Relaxed surfaces of Cu2V2Mo7S18 (C2/m)

Miller indices refer to the conventional cell with roughly a = 16.6 Å, b = 9.6 Å, c = 13.0 Å, beta = 90.1°. A slab's termination, or an adsorbate's site, needn't be the most stable one. Unless it was free, the lattice is the bulk crystal's, which may come from another functional.

A (001) slab (4 Cu, 14 Mo, 36 S and 4 V atoms), relaxed in r2SCAN:
58
Lattice="9.6062 0 0 -4.8031 8.3137 0 0 0 26.745" pbc="T T F"
Cu 4.803 6.448 7.463
S 3.202 1.832 8.57
S 6.404 1.832 8.57
S 0 1.894 8.627
S -1.545 4.574 8.625
S 1.545 4.574 8.625
S 4.803 4.567 8.591
S -3.165 7.399 8.569
S 0 7.379 8.574
S 3.165 7.399 8.569
Mo 1.614 0.925 10.121
Mo 4.803 0.913 10.128
Mo 7.992 0.925 10.121
Mo 3.18 3.656 10.122
Mo 6.427 3.656 10.122
Mo -1.584 6.454 10.12
Mo 1.584 6.454 10.12
V 4.803 6.478 10.119
V 0 3.683 10.153
S 4.803 4.655 11.604
S -3.239 7.359 11.622
S 3.239 7.359 11.622
S 0 1.803 11.673
S 3.202 1.829 11.68
S 6.404 1.829 11.68
S -1.622 4.62 11.675
S 1.622 4.62 11.675
S 0 7.381 11.677
Cu 0 3.674 12.959
Cu 4.803 4.64 13.786
S 4.803 0.933 15.068
S 1.564 0.955 15.123
S 8.043 0.955 15.123
S 0 3.659 15.141
S 3.181 3.694 15.07
S 6.425 3.694 15.07
S -1.601 6.485 15.065
S 1.601 6.485 15.065
S 4.803 6.51 15.072
V 0 1.836 16.626
Mo 3.219 1.859 16.625
Mo 6.387 1.859 16.625
V 4.803 4.631 16.592
Mo -1.624 4.658 16.623
Mo 1.624 4.658 16.623
Mo -3.189 7.389 16.624
Mo 0 7.4 16.617
Mo 3.189 7.389 16.624
S 3.258 3.74 18.12
S 6.348 3.74 18.12
S 4.803 6.42 18.118
S 1.638 0.914 18.176
S 4.803 0.935 18.171
S 7.968 0.914 18.176
S 0 3.747 18.154
S -1.601 6.482 18.175
S 1.601 6.482 18.175
Cu 0 1.865 19.282
